Relaxed structures: Im-3m Nb(110) on P63/m Si3N4(10-10)

14 cells of Nb(110) on 5 of Si3N4(10-10), with [1-12] along [1-213]; the film is strained by +2.4% and +0.3% in the plane and −1.9% along its normal. The learned potential PET-MAD placed the film on the substrate, for up to three pairs of terminations. DFT then relaxed up to 6 Å on each side of the interface, with the rest of the substrate held and the rest of the film rigid, and the same atoms of each slab alone.

The interface (N120Nb70Si90), relaxed in r2SCAN+rVV10:
280
Lattice="2.9027 7.5971 0 -11.6109 7.5971 0 0 0 43.2" pbc="T T F"
N -3.626 3.792 7.145
N -0.723 3.792 7.145
N -9.431 11.389 7.145
N -6.529 11.389 7.145
N -3.626 11.389 7.145
N -9.435 6.566 7.263
N -6.533 6.566 7.263
N -3.63 6.566 7.263
N -0.727 6.566 7.263
N 2.175 6.566 7.263
Si -10.887 7.366 7.325
Si -7.984 7.366 7.325
Si -5.082 7.366 7.325
Si -2.179 7.366 7.325
Si 0.724 7.366 7.325
N -10.886 8.987 7.447
N -7.983 8.987 7.447
N -5.08 8.987 7.447
N -2.178 8.987 7.447
N 0.725 8.987 7.447
Si -0.726 2.332 7.851
Si -9.434 9.929 7.851
Si -6.531 9.929 7.851
Si -3.629 9.929 7.851
Si -0.726 9.929 7.851
Si -6.531 5.009 8.219
Si -3.628 5.009 8.219
Si -0.725 5.009 8.219
Si -9.433 12.606 8.219
Si -6.53 12.606 8.219
N -7.982 5.274 9.174
N -5.079 5.274 9.174
N -2.177 5.274 9.174
N 0.726 5.274 9.174
N -7.982 12.871 9.174
N -0.725 2.349 9.608
N -9.434 9.946 9.608
N -6.531 9.946 9.608
N -3.628 9.946 9.608
N -0.725 9.946 9.608
Si -2.177 2.409 10.55
Si 0.726 2.409 10.55
Si -7.982 10.006 10.55
Si -5.079 10.006 10.55
Si -2.177 10.006 10.55
Si -7.984 5.399 10.911
Si -5.081 5.399 10.911
Si -2.179 5.399 10.911
Si 0.724 5.399 10.911
Si -7.984 12.996 10.911
N -9.436 6.233 11.353
N -6.533 6.233 11.353
N -3.63 6.233 11.353
N -0.728 6.233 11.353
N 2.175 6.233 11.353
N -5.08 3.803 11.575
N -2.177 3.803 11.575
N 0.725 3.803 11.575
N -10.886 8.612 11.569
N -7.983 8.612 11.569
N -5.08 8.612 11.569
N -2.177 8.612 11.569
N 0.725 8.612 11.569
N -7.983 11.4 11.575
N -5.08 11.4 11.575
Si -9.434 7.812 12.062
Si -6.531 7.812 12.062
Si -3.628 7.812 12.062
Si -0.726 7.812 12.062
Si 2.177 7.812 12.062
Si -5.08 3.583 13.298
Si -2.177 3.583 13.298
Si 0.726 3.583 13.298
Si -7.983 11.18 13.298
Si -5.08 11.18 13.298
N -3.628 2.776 13.797
N -0.726 2.776 13.797
N -9.434 7.597 13.776
N -6.531 7.597 13.776
N -3.628 7.597 13.776
N -0.726 7.597 13.776
N 2.177 7.597 13.776
N -9.434 10.373 13.797
N -6.531 10.373 13.797
N -3.628 10.373 13.797
N -5.08 5.169 13.998
N -2.177 5.169 13.998
N 0.726 5.169 13.998
N -7.983 12.766 13.998
N -5.08 12.766 13.998
Si -6.531 6.005 14.447
Si -3.628 6.005 14.447
Si -0.726 6.005 14.447
Si 2.177 6.005 14.447
Si -6.531 13.602 14.447
Si -0.726 1.377 14.82
Si -9.434 8.974 14.82
Si -6.531 8.974 14.82
Si -3.628 8.974 14.82
Si -0.726 8.974 14.82
N -10.885 9.003 15.768
N -7.983 9.003 15.768
N -5.08 9.003 15.768
N -2.177 9.003 15.768
N 0.726 9.003 15.768
N -9.434 6.191 16.17
N -6.531 6.191 16.17
N -3.628 6.191 16.17
N -0.726 6.191 16.17
N 2.177 6.191 16.17
Si -7.983 6.22 17.119
Si -5.08 6.22 17.119
Si -2.177 6.22 17.119
Si 0.726 6.22 17.119
Si -7.983 13.817 17.119
Si -2.177 1.592 17.491
Si -10.885 9.189 17.491
Si -7.983 9.189 17.491
Si -5.08 9.189 17.491
Si -2.177 9.189 17.491
N -3.628 2.428 17.941
N -0.726 2.428 17.941
N -9.434 10.025 17.941
N -6.531 10.025 17.941
N -3.628 10.025 17.941
N -5.08 4.821 18.142
N -2.177 4.821 18.142
N 0.726 4.821 18.142
N -7.983 12.418 18.142
N -5.08 12.418 18.142
N -10.885 7.597 18.162
N -7.983 7.597 18.162
N -5.08 7.597 18.162
N -2.177 7.597 18.162
N 0.726 7.597 18.162
Si -3.628 4.014 18.641
Si -0.726 4.014 18.641
Si -9.434 11.611 18.641
Si -6.531 11.611 18.641
Si -3.628 11.611 18.641
Si -10.885 7.382 19.877
Si -7.983 7.382 19.877
Si -5.08 7.382 19.877
Si -2.177 7.382 19.877
Si 0.726 7.382 19.877
N -3.632 3.801 20.346
N -3.635 11.412 20.349
N -0.72 3.795 20.352
N -9.434 6.58 20.399
N -6.532 6.579 20.399
N -3.63 6.578 20.389
N -0.724 6.578 20.383
N 2.177 6.578 20.394
N -9.427 11.403 20.367
N -6.536 11.418 20.361
N -10.882 8.971 20.564
N -7.985 8.976 20.552
N -5.082 8.977 20.562
N -2.172 8.973 20.557
N 0.73 8.972 20.55
Si -0.724 2.201 21.013
Si -9.431 9.803 21.025
Si -6.54 9.816 21.006
Si -3.625 9.816 20.995
Si -0.717 9.805 21.001
Si -6.542 5.173 21.424
Si -3.634 5.169 21.396
Si -0.716 5.17 21.389
Si -9.431 12.777 21.422
Si -6.532 12.781 21.437
N -2.17 5.183 22.328
N -5.078 5.169 22.366
N 0.721 5.19 22.37
N -7.988 12.826 22.405
N -5.083 12.802 22.404
N -3.603 2.411 22.713
N -0.73 2.367 22.735
N -6.553 10.025 22.714
N -3.612 10.053 22.697
N -9.433 9.957 22.752
Si -5.075 9.892 23.621
Si -2.165 9.986 23.634
Si 0.714 2.342 23.68
Si -2.177 2.41 23.697
Si -7.968 9.976 23.709
Si -2.151 5.235 24.046
Si -5.061 5.146 24.099
Si 0.7 5.23 24.107
Si -8.017 12.837 24.148
N -5.049 8.289 24.227
Si -5.083 12.733 24.159
N -2.199 8.484 24.474
N -3.603 5.962 24.589
N -0.746 6.091 24.555
N 2.123 6.061 24.645
N -10.869 8.468 24.631
N -7.915 8.471 24.596
N 0.713 8.536 24.61
N -6.508 5.931 24.675
N -6.517 13.598 24.718
N -4.991 3.601 24.847
N 0.651 3.65 24.8
N -2.136 3.709 24.824
N -5.102 11.144 24.788
N -8.091 11.266 24.841
Si -6.403 7.658 25.13
Si -3.637 7.665 25.087
Si -0.759 7.751 25.134
Si -9.381 7.726 25.23
Si 2.133 7.714 25.24
Nb -9.722 10.693 26.54
Nb -0.77 3.663 26.628
Nb -3.52 4.344 26.581
Nb -2.326 9.792 26.74
Nb -4.951 10.815 26.858
Nb -7.452 11.672 26.939
Nb -6.214 5.58 26.994
Nb 0.478 8.872 27.129
Nb 1.52 5.827 27.22
Nb -8.883 6.236 27.23
Nb -1.479 6.489 27.206
Nb -7.534 8.671 27.194
Nb -11.025 8.362 27.301
Nb -4.611 7.858 27.371
Nb -3.026 2.902 29.223
Nb -5.622 3.904 29.229
Nb -1.045 5.071 29.295
Nb -3.804 6.064 29.312
Nb -1.93 8.269 29.298
Nb -9.954 11.594 29.282
Nb -8.09 13.717 29.336
Nb -0.345 1.971 29.384
Nb -6.553 7.129 29.419
Nb 0.787 7.276 29.366
Nb -9.205 8.277 29.43
Nb -4.567 9.359 29.433
Nb -7.278 10.408 29.399
Nb -5.375 12.487 29.415
Nb -0.67 3.415 31.617
Nb -3.365 4.501 31.617
Nb -6.06 5.586 31.617
Nb 1.197 5.586 31.617
Nb -8.756 6.671 31.617
Nb -1.499 6.671 31.617
Nb -11.451 7.757 31.617
Nb -4.194 7.757 31.617
Nb -6.89 8.842 31.617
Nb 0.367 8.842 31.617
Nb -9.585 9.927 31.617
Nb -2.328 9.927 31.617
Nb -5.024 11.012 31.617
Nb -7.719 12.098 31.617
Nb -0.252 1.785 33.928
Nb -2.948 2.871 33.928
Nb -5.643 3.956 33.928
Nb -1.082 5.041 33.928
Nb -3.777 6.127 33.928
Nb -6.473 7.212 33.928
Nb 0.784 7.212 33.928
Nb -9.168 8.297 33.928
Nb -1.911 8.297 33.928
Nb -4.607 9.383 33.928
Nb -7.302 10.468 33.928
Nb -9.997 11.553 33.928
Nb -5.436 12.638 33.928
Nb -8.131 13.724 33.928
Nb -0.665 3.409 36.118
Nb -3.361 4.495 36.118
Nb -6.056 5.58 36.118
Nb 1.201 5.58 36.118
Nb -8.752 6.665 36.118
Nb -1.495 6.665 36.118
Nb -11.447 7.75 36.118
Nb -4.19 7.75 36.118
Nb -6.886 8.836 36.118
Nb 0.371 8.836 36.118
Nb -9.581 9.921 36.118
Nb -2.324 9.921 36.118
Nb -5.019 11.006 36.118
Nb -7.715 12.092 36.118

The strained slab of Im-3m Nb(110) alone (Nb70), relaxed in r2SCAN+rVV10:
70
Lattice="2.9027 7.5971 0 -11.6109 7.5971 0 0 0 22.4" pbc="T T F"
Nb -0.719 3.403 6.717
Nb -3.411 4.489 6.717
Nb -6.108 5.575 6.717
Nb 1.151 5.575 6.717
Nb -8.803 6.66 6.717
Nb -1.546 6.659 6.717
Nb -11.498 7.745 6.717
Nb -4.242 7.745 6.717
Nb -6.937 8.831 6.717
Nb 0.323 8.831 6.717
Nb -9.63 9.915 6.718
Nb -2.375 9.916 6.718
Nb -5.07 11.002 6.717
Nb -7.766 12.087 6.717
Nb -0.302 1.78 8.92
Nb -2.998 2.865 8.92
Nb -5.693 3.95 8.92
Nb -1.132 5.035 8.92
Nb -3.827 6.121 8.92
Nb -6.523 7.206 8.92
Nb 0.735 7.206 8.92
Nb -9.218 8.291 8.92
Nb -1.961 8.291 8.919
Nb -4.656 9.377 8.92
Nb -7.352 10.462 8.92
Nb -10.047 11.547 8.919
Nb -5.486 12.633 8.92
Nb -8.181 13.718 8.92
Nb -0.718 3.411 11.201
Nb -3.413 4.496 11.201
Nb -6.108 5.582 11.201
Nb 1.148 5.582 11.201
Nb -8.804 6.667 11.201
Nb -1.547 6.667 11.201
Nb -11.499 7.752 11.201
Nb -4.242 7.752 11.201
Nb -6.938 8.837 11.201
Nb 0.319 8.837 11.201
Nb -9.633 9.923 11.201
Nb -2.376 9.923 11.201
Nb -5.072 11.008 11.201
Nb -7.767 12.093 11.201
Nb -0.301 1.781 13.512
Nb -2.996 2.866 13.512
Nb -5.691 3.952 13.512
Nb -1.13 5.037 13.512
Nb -3.825 6.122 13.512
Nb -6.521 7.207 13.512
Nb 0.736 7.207 13.512
Nb -9.216 8.293 13.512
Nb -1.959 8.293 13.512
Nb -4.655 9.378 13.512
Nb -7.35 10.463 13.512
Nb -10.046 11.549 13.512
Nb -5.484 12.634 13.512
Nb -8.18 13.719 13.512
Nb -0.714 3.405 15.701
Nb -3.409 4.49 15.701
Nb -6.104 5.575 15.701
Nb 1.153 5.575 15.701
Nb -8.8 6.661 15.701
Nb -1.543 6.661 15.701
Nb -11.495 7.746 15.701
Nb -4.238 7.746 15.701
Nb -6.934 8.831 15.701
Nb 0.323 8.831 15.701
Nb -9.629 9.917 15.701
Nb -2.372 9.917 15.701
Nb -5.068 11.002 15.701
Nb -7.763 12.087 15.701
